Relaxed surfaces of BN5C6Zr12 (P-3m1)

Miller indices refer to the conventional cell with roughly a = 6.6 Å, c = 8.0 Å. A slab's termination, or an adsorbate's site, needn't be the most stable one. Unless it was free, the lattice is the bulk crystal's, which may come from another functional.

A (01-11) slab (2 B, 12 C, 10 N and 24 Zr atoms), relaxed in r2SCAN with the first 24 atoms held:
48
Lattice="6.6128 0 0 -3.3064 9.9219 0 0 0 22.0546" pbc="T T F"
B 0 0.016 6.195
N 3.306 0.024 6.337
C 0 3.302 6.305
N 3.306 3.325 6.309
N 0 6.591 6.317
C 3.306 6.607 6.255
Zr 1.672 1.668 6.411
Zr 4.941 1.668 6.411
Zr 1.657 4.964 6.386
Zr 4.956 4.964 6.386
Zr -1.63 8.245 6.376
Zr 1.63 8.245 6.376
N 1.653 1.653 8.613
N 4.96 1.653 8.613
Zr 0 3.328 8.597
Zr 3.306 3.315 8.602
C -1.638 4.941 8.616
C 1.638 4.941 8.616
Zr 0 6.614 8.613
Zr 3.306 6.614 8.613
C -1.638 8.287 8.61
C 1.638 8.287 8.61
Zr 0 9.899 8.628
Zr 3.306 9.912 8.624
Zr 1.658 1.637 10.932
Zr 4.955 1.637 10.932
Zr 1.659 4.972 10.922
Zr 4.954 4.972 10.922
Zr -1.655 8.273 10.931
Zr 1.655 8.273 10.931
N 0 3.31 11.006
B 3.306 3.308 10.97
N 0 6.62 11.015
C 3.306 6.617 10.993
C 0 9.919 10.979
N 3.306 9.911 10.998
Zr 0 0 13.189
Zr 3.306 0 13.216
Zr 0 3.294 13.157
Zr 3.306 3.307 13.234
Zr 0 6.625 13.166
Zr 3.306 6.619 13.187
C 1.635 1.68 13.281
C 4.978 1.68 13.281
N -1.631 4.965 13.251
N 1.631 4.965 13.251
C -1.651 8.237 13.285
C 1.651 8.237 13.285

A (01-11) slab (2 B, 12 C, 10 N and 24 Zr atoms), relaxed in r2SCAN with the first 24 atoms held:
48
Lattice="6.6128 0 0 -3.3064 9.9219 0 0 0 22.0546" pbc="T T F"
C 1.632 1.678 6.273
C 4.98 1.678 6.273
Zr 3.306 3.305 6.327
N -1.628 4.964 6.305
N 1.628 4.964 6.305
C -1.648 8.234 6.271
C 1.648 8.234 6.271
Zr 0 3.293 6.405
Zr 0 6.627 6.406
Zr 3.306 6.614 6.372
Zr 0 9.92 6.354
Zr 3.306 9.919 6.372
C 3.306 0.002 8.628
Zr 1.65 1.639 8.597
Zr 4.963 1.639 8.597
N 0 3.306 8.604
B 3.306 3.306 8.604
Zr -1.65 4.972 8.61
Zr 1.65 4.972 8.61
N 0 6.625 8.612
C 3.306 6.609 8.579
Zr -1.653 8.266 8.604
Zr 1.653 8.266 8.604
N 3.306 9.908 8.595
Zr 0 3.329 10.924
Zr 3.306 3.324 10.929
Zr 0 6.615 10.911
Zr 3.306 6.613 10.916
Zr 0 9.895 10.918
Zr 3.306 9.893 10.928
N 1.655 1.653 10.999
N 4.957 1.653 10.999
C -1.642 4.941 10.976
C 1.642 4.941 10.976
C -1.644 8.282 10.972
C 1.644 8.282 10.972
N 3.306 0.018 13.22
Zr 1.672 1.669 13.156
Zr 4.941 1.669 13.156
N 3.306 3.324 13.244
Zr 1.655 4.963 13.175
Zr 4.958 4.963 13.175
N 0 6.589 13.238
Zr -1.628 8.236 13.188
Zr 1.628 8.236 13.188
C 0 3.303 13.25
C 3.306 6.605 13.303
B 0 0.01 13.365

A (01-11) slab with H added as an adsorbate (2 B, 12 C, 1 H, 10 N and 24 Zr atoms), relaxed in r2SCAN with the first 24 atoms held:
49
Lattice="6.6128 0 0 -3.3064 9.9219 0 0 0 22.0546" pbc="T T F"
C 1.632 1.678 6.273
C 4.98 1.678 6.273
Zr 3.306 3.305 6.327
N -1.628 4.964 6.305
N 1.628 4.964 6.305
C -1.648 8.234 6.271
C 1.648 8.234 6.271
Zr 0 3.293 6.405
Zr 0 6.627 6.406
Zr 3.306 6.614 6.372
Zr 0 9.92 6.354
Zr 3.306 9.919 6.372
C 3.306 0.002 8.628
Zr 1.65 1.639 8.597
Zr 4.963 1.639 8.597
N 0 3.306 8.604
B 3.306 3.306 8.604
Zr -1.65 4.972 8.61
Zr 1.65 4.972 8.61
N 0 6.625 8.612
C 3.306 6.609 8.579
Zr -1.653 8.266 8.604
Zr 1.653 8.266 8.604
N 3.306 9.908 8.595
Zr -0.004 3.333 10.917
Zr 3.304 3.334 10.921
Zr -0.002 6.611 10.899
Zr 3.302 6.609 10.914
Zr 0.001 9.895 10.92
Zr 3.315 9.889 10.92
N 4.958 1.649 11.013
N 1.648 1.654 11.01
C -1.646 4.943 10.977
C 1.639 4.942 10.978
C -1.65 8.283 10.979
C 1.646 8.287 10.985
Zr 1.672 1.689 13.148
Zr 4.916 1.697 13.145
N 3.31 0.02 13.205
N 3.285 3.312 13.243
Zr 1.648 4.958 13.173
Zr 4.956 4.968 13.172
N -0.022 6.593 13.24
Zr -1.629 8.218 13.18
Zr 1.606 8.213 13.178
C -0.011 3.306 13.253
C 3.296 6.601 13.301
B 6.59 0.008 13.438
H 0.84 0.012 14.357

A (01-11) slab with H added as an adsorbate (2 B, 12 C, 1 H, 10 N and 24 Zr atoms), relaxed in r2SCAN with the first 24 atoms held:
49
Lattice="6.6128 0 0 -3.3064 9.9219 0 0 0 22.0546" pbc="T T F"
B 0 0.016 6.195
N 3.306 0.024 6.337
C 0 3.302 6.305
N 3.306 3.325 6.309
N 0 6.591 6.317
C 3.306 6.607 6.255
Zr 1.672 1.668 6.411
Zr 4.941 1.668 6.411
Zr 1.657 4.964 6.386
Zr 4.956 4.964 6.386
Zr -1.63 8.245 6.376
Zr 1.63 8.245 6.376
N 1.653 1.653 8.613
N 4.96 1.653 8.613
Zr 0 3.328 8.597
Zr 3.306 3.315 8.602
C -1.638 4.941 8.616
C 1.638 4.941 8.616
Zr 0 6.614 8.613
Zr 3.306 6.614 8.613
C -1.638 8.287 8.61
C 1.638 8.287 8.61
Zr 0 9.899 8.628
Zr 3.306 9.912 8.624
Zr 1.664 1.635 10.927
Zr 4.955 1.642 10.926
Zr -1.66 4.98 10.908
Zr 1.66 4.974 10.921
Zr -1.655 8.272 10.926
Zr 1.652 8.265 10.914
N 0.002 3.312 11.016
B 3.301 3.307 10.983
N 0 6.623 11.013
C 3.306 6.621 10.991
C -0.001 9.92 10.986
N 3.308 9.912 11.002
Zr -0.038 3.342 13.139
Zr 3.34 3.348 13.223
N 1.631 4.989 13.249
Zr 0.002 6.633 13.157
Zr 3.307 6.626 13.18
Zr 0.03 9.899 13.195
Zr 3.274 9.889 13.164
C 1.649 1.706 13.348
C 4.984 1.694 13.279
N -1.626 4.961 13.264
C -1.651 8.24 13.289
C 1.656 8.255 13.274
H 1.577 1.27 14.386

A (01-11) slab with N added as an adsorbate (2 B, 12 C, 11 N and 24 Zr atoms), relaxed in r2SCAN with the first 24 atoms held:
49
Lattice="6.6128 0 0 -3.3064 9.9219 0 0 0 22.0546" pbc="T T F"
C 1.632 1.678 6.273
C 4.98 1.678 6.273
Zr 3.306 3.305 6.327
N -1.628 4.964 6.305
N 1.628 4.964 6.305
C -1.648 8.234 6.271
C 1.648 8.234 6.271
Zr 0 3.293 6.405
Zr 0 6.627 6.406
Zr 3.306 6.614 6.372
Zr 0 9.92 6.354
Zr 3.306 9.919 6.372
C 3.306 0.002 8.628
Zr 1.65 1.639 8.597
Zr 4.963 1.639 8.597
N 0 3.306 8.604
B 3.306 3.306 8.604
Zr -1.65 4.972 8.61
Zr 1.65 4.972 8.61
N 0 6.625 8.612
C 3.306 6.609 8.579
Zr -1.653 8.266 8.604
Zr 1.653 8.266 8.604
N 3.306 9.908 8.595
Zr 0 3.335 10.901
Zr 3.306 3.334 10.892
Zr 0 6.625 10.92
Zr 3.306 6.612 10.935
Zr 0 9.878 10.922
Zr 3.306 9.874 10.944
N 1.656 1.657 10.992
N 4.957 1.657 10.992
C -1.639 4.947 10.967
C 1.639 4.947 10.967
C -1.639 8.278 10.974
C 1.639 8.278 10.974
Zr 1.721 1.728 13.106
Zr 4.892 1.728 13.106
N 3.306 0.027 13.238
N 3.306 3.303 13.245
Zr 1.654 4.945 13.162
Zr 4.959 4.945 13.162
C 3.306 6.516 13.23
C 0 3.278 13.252
N 0 6.609 13.262
Zr -1.635 8.198 13.261
Zr 1.635 8.198 13.261
B 0 0.042 13.407
N 3.306 9.066 14.443

A (01-11) slab with N added as an adsorbate (2 B, 12 C, 11 N and 24 Zr atoms), relaxed in r2SCAN with the first 24 atoms held:
49
Lattice="6.6128 0 0 -3.3064 9.9219 0 0 0 22.0546" pbc="T T F"
C 1.632 1.678 6.273
C 4.98 1.678 6.273
Zr 3.306 3.305 6.327
N -1.628 4.964 6.305
N 1.628 4.964 6.305
C -1.648 8.234 6.271
C 1.648 8.234 6.271
Zr 0 3.293 6.405
Zr 0 6.627 6.406
Zr 3.306 6.614 6.372
Zr 0 9.92 6.354
Zr 3.306 9.919 6.372
C 3.306 0.002 8.628
Zr 1.65 1.639 8.597
Zr 4.963 1.639 8.597
N 0 3.306 8.604
B 3.306 3.306 8.604
Zr -1.65 4.972 8.61
Zr 1.65 4.972 8.61
N 0 6.625 8.612
C 3.306 6.609 8.579
Zr -1.653 8.266 8.604
Zr 1.653 8.266 8.604
N 3.306 9.908 8.595
Zr 0 3.313 10.948
Zr 3.307 3.302 10.942
Zr 0 6.605 10.87
Zr 3.306 6.605 10.902
Zr 0 9.913 10.924
N 1.666 1.656 10.992
N 4.947 1.656 10.992
C -1.643 4.937 10.965
C 1.644 4.937 10.965
C -1.642 8.279 10.968
C 1.643 8.279 10.968
Zr 3.307 9.917 10.969
Zr -1.585 8.185 13.143
Zr 1.585 8.185 13.143
N 3.307 0.018 13.238
C 0 3.379 13.185
Zr -1.651 4.973 13.16
Zr 1.651 4.973 13.16
N 0 6.592 13.241
Zr 1.664 1.69 13.255
Zr 4.949 1.69 13.255
N 3.307 3.281 13.26
C 3.306 6.613 13.295
B 3.307 9.887 13.402
N 0 0.872 14.45

A (01-11) slab (2 B, 12 C, 10 N and 24 Zr atoms), relaxed in HSE06+D4 with the first 24 atoms held:
48
Lattice="6.6128 0 0 -3.3064 9.9219 0 0 0 22.0546" pbc="T T F"
C 1.632 1.678 6.273
C 4.98 1.678 6.273
Zr 3.306 3.305 6.327
N -1.628 4.964 6.305
N 1.628 4.964 6.305
C -1.648 8.234 6.271
C 1.648 8.234 6.271
Zr 0 3.293 6.405
Zr 0 6.627 6.406
Zr 3.306 6.614 6.372
Zr 0 9.92 6.354
Zr 3.306 9.919 6.372
C 3.306 0.002 8.628
Zr 1.65 1.639 8.597
Zr 4.963 1.639 8.597
N 0 3.306 8.604
B 3.306 3.306 8.604
Zr -1.65 4.972 8.61
Zr 1.65 4.972 8.61
N 0 6.625 8.612
C 3.306 6.609 8.579
Zr -1.653 8.266 8.604
Zr 1.653 8.266 8.604
N 3.306 9.908 8.595
Zr 0 3.335 10.891
Zr 3.306 3.322 10.898
C -1.641 4.943 10.938
C 1.641 4.943 10.938
Zr 0 6.62 10.882
Zr 3.306 6.613 10.882
C -1.643 8.279 10.935
C 1.643 8.279 10.935
Zr 0 9.892 10.885
Zr 3.306 9.891 10.887
N 1.658 1.655 10.957
N 4.955 1.655 10.957
Zr 1.67 1.668 13.092
Zr 4.943 1.668 13.092
Zr 1.656 4.963 13.117
Zr 4.957 4.963 13.117
Zr -1.634 8.238 13.13
Zr 1.634 8.238 13.13
N 3.306 0.026 13.159
C 0 3.302 13.185
N 3.306 3.327 13.184
N 0 6.589 13.176
C 3.306 6.603 13.243
B 0 0.007 13.29

A (01-11) slab with H added as an adsorbate (2 B, 12 C, 1 H, 10 N and 24 Zr atoms), relaxed in HSE06+D4 with the first 24 atoms held:
49
Lattice="6.6128 0 0 -3.3064 9.9219 0 0 0 22.0546" pbc="T T F"
C 1.632 1.678 6.273
C 4.98 1.678 6.273
Zr 3.306 3.305 6.327
N -1.628 4.964 6.305
N 1.628 4.964 6.305
C -1.648 8.234 6.271
C 1.648 8.234 6.271
Zr 0 3.293 6.405
Zr 0 6.627 6.406
Zr 3.306 6.614 6.372
Zr 0 9.92 6.354
Zr 3.306 9.919 6.372
C 3.306 0.002 8.628
Zr 1.65 1.639 8.597
Zr 4.963 1.639 8.597
N 0 3.306 8.604
B 3.306 3.306 8.604
Zr -1.65 4.972 8.61
Zr 1.65 4.972 8.61
N 0 6.625 8.612
C 3.306 6.609 8.579
Zr -1.653 8.266 8.604
Zr 1.653 8.266 8.604
N 3.306 9.908 8.595
Zr -0.006 3.336 10.883
Zr 3.304 3.334 10.891
C -1.645 4.946 10.939
C 1.639 4.943 10.939
Zr -0.002 6.611 10.866
Zr 3.303 6.609 10.88
C -1.651 8.281 10.943
Zr 0.004 9.894 10.886
Zr 3.314 9.888 10.885
N 4.957 1.649 10.972
N 1.648 1.655 10.965
C 1.645 8.284 10.951
Zr 1.67 1.69 13.085
Zr 4.915 1.701 13.084
Zr -1.655 4.971 13.116
Zr 1.65 4.957 13.116
Zr -1.631 8.219 13.121
Zr 1.606 8.207 13.122
N 3.307 0.025 13.155
C -0.012 3.305 13.199
N 3.285 3.308 13.189
N -0.02 6.597 13.184
C 3.294 6.598 13.25
B 6.599 0.008 13.357
H 0.813 0.015 14.307

A (01-11) slab with N added as an adsorbate (2 B, 12 C, 11 N and 24 Zr atoms), relaxed in HSE06+D4 with the first 24 atoms held:
49
Lattice="6.6128 0 0 -3.3064 9.9219 0 0 0 22.0546" pbc="T T F"
C 1.632 1.678 6.273
C 4.98 1.678 6.273
Zr 3.306 3.305 6.327
N -1.628 4.964 6.305
N 1.628 4.964 6.305
C -1.648 8.234 6.271
C 1.648 8.234 6.271
Zr 0 3.293 6.405
Zr 0 6.627 6.406
Zr 3.306 6.614 6.372
Zr 0 9.92 6.354
Zr 3.306 9.919 6.372
C 3.306 0.002 8.628
Zr 1.65 1.639 8.597
Zr 4.963 1.639 8.597
N 0 3.306 8.604
B 3.306 3.306 8.604
Zr -1.65 4.972 8.61
Zr 1.65 4.972 8.61
N 0 6.625 8.612
C 3.306 6.609 8.579
Zr -1.653 8.266 8.604
Zr 1.653 8.266 8.604
N 3.306 9.908 8.595
Zr 0 6.602 10.838
N 1.666 1.658 10.949
N 4.947 1.658 10.949
Zr 0 3.315 10.909
Zr 3.306 3.298 10.911
C -1.644 4.937 10.926
C 1.644 4.936 10.926
Zr 3.306 6.607 10.873
C -1.64 8.275 10.933
C 1.64 8.275 10.933
Zr 0 9.912 10.889
Zr 3.306 9.911 10.933
C 0 3.386 13.135
Zr -1.65 4.971 13.104
Zr 1.65 4.971 13.104
Zr -1.583 8.186 13.087
Zr 1.583 8.186 13.087
N 3.306 0.017 13.185
Zr 1.66 1.69 13.188
Zr 4.953 1.69 13.188
N 3.306 3.276 13.203
N 0 6.599 13.184
C 3.306 6.614 13.24
B 3.306 9.905 13.312
N 0 0.872 14.37
